Relaxed surfaces of Sc3B6Si (Pmma)

Miller indices refer to the conventional cell with roughly a = 3.2 Å, b = 3.6 Å, c = 38.6 Å. A slab's termination, or an adsorbate's site, needn't be the most stable one. Unless it was free, the lattice is the bulk crystal's, which may come from another functional.

A (001) slab (48 B, 24 Sc and 8 Si atoms), relaxed in r2SCAN:
80
Lattice="3.5623 0 0 0 6.3307 0 0 0 51.865" pbc="T T F"
Si 1.781 2.372 7.248
Si 1.781 4.247 8.618
Si 0 2.219 8.821
Si 0 5.79 8.773
B 0 3.999 10.104
B 0 0.797 10.227
Sc 1.781 2.4 10.911
Sc 1.781 5.58 10.97
B 0 0.825 11.924
B 0 3.995 11.875
B 0 2.409 12.787
B 0 5.574 12.807
Sc 1.781 0.823 13.709
Sc 1.781 3.988 13.692
B 0 2.413 14.599
B 0 5.568 14.609
B 0 0.824 15.513
B 0 3.991 15.514
Sc 1.781 2.407 16.417
Sc 1.781 5.573 16.421
B 0 0.827 17.32
B 0 3.989 17.32
B 0 2.408 18.23
B 0 5.573 18.229
Sc 1.781 0.825 19.136
Sc 1.781 3.991 19.136
B 0 2.408 20.041
B 0 5.573 20.041
B 0 0.825 20.948
B 0 3.99 20.948
Sc 1.781 2.408 21.856
Sc 1.781 5.573 21.856
B 0 0.825 22.759
B 0 3.99 22.759
B 0 2.408 23.667
B 0 5.573 23.667
Sc 1.781 0.825 24.572
Sc 1.781 3.991 24.573
B 0 2.408 25.479
B 0 5.573 25.479
B 0 0.825 26.386
B 0 3.991 26.386
Sc 1.781 2.408 27.293
Sc 1.781 5.573 27.293
B 0 0.825 28.198
B 0 3.991 28.198
B 0 2.408 29.106
B 0 5.573 29.106
Sc 1.781 0.825 30.009
Sc 1.781 3.991 30.009
B 0 2.408 30.916
B 0 5.573 30.916
B 0 0.825 31.824
B 0 3.991 31.824
Sc 1.781 2.408 32.729
Sc 1.781 5.574 32.729
B 0 0.825 33.636
B 0 3.99 33.635
B 0 2.41 34.544
B 0 5.572 34.545
Sc 1.781 0.826 35.444
Sc 1.781 3.99 35.448
B 0 2.407 36.352
B 0 5.573 36.351
B 0 0.82 37.256
B 0 3.996 37.266
Sc 1.781 2.406 38.156
Sc 1.781 5.571 38.173
B 0 0.826 39.058
B 0 3.992 39.078
B 0 2.407 39.941
B 0 5.577 39.99
Sc 1.781 0.832 40.895
Sc 1.781 3.983 40.953
B 0 2.38 41.639
B 0 5.582 41.761
Si 0 3.802 43.044
Si 0 1.042 43.093
Si 1.781 5.83 43.247
Si 1.781 3.955 44.618

A (001) slab with Si2 beyond the crystal's formula (48 B, 24 Sc and 10 Si atoms), relaxed in r2SCAN:
82
Lattice="3.5623 0 0 0 6.3307 0 0 0 55.1911" pbc="T T F"
Si 1.781 0.789 7.538
Si 1.781 2.674 9.099
Si 1.781 5.236 9.098
Si 0 2.4 10.58
Si 0 5.509 10.58
B 0 0.789 11.792
B 0 3.955 11.881
Sc 1.781 2.374 12.615
Sc 1.781 5.536 12.615
B 0 0.789 13.537
B 0 3.955 13.577
B 0 2.369 14.467
B 0 5.541 14.467
Sc 1.781 0.79 15.367
Sc 1.781 3.955 15.38
B 0 2.367 16.276
B 0 5.543 16.276
B 0 0.79 17.185
B 0 3.955 17.181
Sc 1.781 2.373 18.092
Sc 1.781 5.538 18.092
B 0 0.79 18.99
B 0 3.955 18.989
B 0 2.373 19.899
B 0 5.538 19.899
Sc 1.781 0.79 20.803
Sc 1.781 3.956 20.803
B 0 2.373 21.708
B 0 5.538 21.708
B 0 0.791 22.614
B 0 3.956 22.614
Sc 1.781 2.373 23.522
Sc 1.781 5.539 23.522
B 0 0.791 24.425
B 0 3.956 24.425
B 0 2.374 25.332
B 0 5.539 25.332
Sc 1.781 0.791 26.236
Sc 1.781 3.956 26.236
B 0 2.374 27.143
B 0 5.539 27.143
B 0 0.791 28.048
B 0 3.957 28.048
Sc 1.781 2.374 28.955
Sc 1.781 5.54 28.955
B 0 0.792 29.859
B 0 3.957 29.859
B 0 2.375 30.766
B 0 5.54 30.766
Sc 1.781 0.792 31.669
Sc 1.781 3.957 31.669
B 0 2.375 32.577
B 0 5.54 32.577
B 0 0.793 33.483
B 0 3.957 33.483
Sc 1.781 2.375 34.388
Sc 1.781 5.54 34.388
B 0 0.793 35.292
B 0 3.958 35.292
B 0 2.375 36.202
B 0 5.541 36.201
Sc 1.781 0.793 37.099
Sc 1.781 3.958 37.099
B 0 2.376 38.01
B 0 5.541 38.006
B 0 0.787 38.915
B 0 3.964 38.915
Sc 1.781 2.376 39.811
Sc 1.781 5.541 39.824
B 0 0.79 40.724
B 0 3.962 40.724
B 0 2.376 41.614
B 0 5.541 41.654
Sc 1.781 0.795 42.576
Sc 1.781 3.957 42.576
B 0 2.376 43.31
B 0 5.541 43.399
Si 0 0.822 44.611
Si 0 3.93 44.611
Si 1.781 1.095 46.093
Si 1.781 3.657 46.092
Si 1.781 5.541 47.653

A (001) slab with Si4 beyond the crystal's formula (48 B, 24 Sc and 12 Si atoms), relaxed in r2SCAN:
84
Lattice="3.5623 0 0 0 6.3307 0 0 0 58.1312" pbc="T T F"
Si 0 5.872 8.491
Si 1.781 0.896 9.093
Si 1.781 5.191 10.51
Si 1.781 2.748 10.591
Si 0 2.404 12.046
Si 0 5.522 12.06
B 0 0.795 13.255
B 0 3.976 13.331
Sc 1.781 2.39 14.092
Sc 1.781 5.554 14.11
B 0 0.805 15.014
B 0 3.969 15.045
B 0 2.385 15.933
B 0 5.555 15.938
Sc 1.781 0.806 16.845
Sc 1.781 3.968 16.856
B 0 2.382 17.744
B 0 5.556 17.746
B 0 0.802 18.655
B 0 3.968 18.652
Sc 1.781 2.385 19.559
Sc 1.781 5.55 19.56
B 0 0.801 20.459
B 0 3.966 20.46
B 0 2.383 21.367
B 0 5.548 21.368
Sc 1.781 0.799 22.275
Sc 1.781 3.965 22.275
B 0 2.381 23.178
B 0 5.546 23.178
B 0 0.797 24.086
B 0 3.962 24.086
Sc 1.781 2.379 24.991
Sc 1.781 5.545 24.991
B 0 0.795 25.894
B 0 3.961 25.894
B 0 2.377 26.802
B 0 5.542 26.802
Sc 1.781 0.793 27.706
Sc 1.781 3.958 27.706
B 0 2.375 28.612
B 0 5.54 28.613
B 0 0.791 29.518
B 0 3.956 29.519
Sc 1.781 2.372 30.425
Sc 1.781 5.538 30.425
B 0 0.789 31.329
B 0 3.954 31.329
B 0 2.37 32.237
B 0 5.535 32.237
Sc 1.781 0.786 33.14
Sc 1.781 3.952 33.141
B 0 2.368 34.046
B 0 5.533 34.045
B 0 0.785 34.953
B 0 3.95 34.953
Sc 1.781 2.366 35.856
Sc 1.781 5.531 35.856
B 0 0.783 36.763
B 0 3.948 36.764
B 0 2.365 37.671
B 0 5.53 37.672
Sc 1.781 0.781 38.572
Sc 1.781 3.945 38.572
B 0 2.362 39.479
B 0 5.529 39.476
B 0 0.775 40.385
B 0 3.949 40.387
Sc 1.781 2.363 41.275
Sc 1.781 5.525 41.286
B 0 0.776 42.194
B 0 3.946 42.198
B 0 2.361 43.086
B 0 5.525 43.117
Sc 1.781 0.776 44.021
Sc 1.781 3.941 44.04
B 0 2.355 44.801
B 0 5.535 44.876
Si 0 0.808 46.071
Si 0 3.926 46.085
Si 1.781 3.582 47.54
Si 1.781 1.14 47.621
Si 1.781 5.434 49.038
Si 0 0.458 49.64
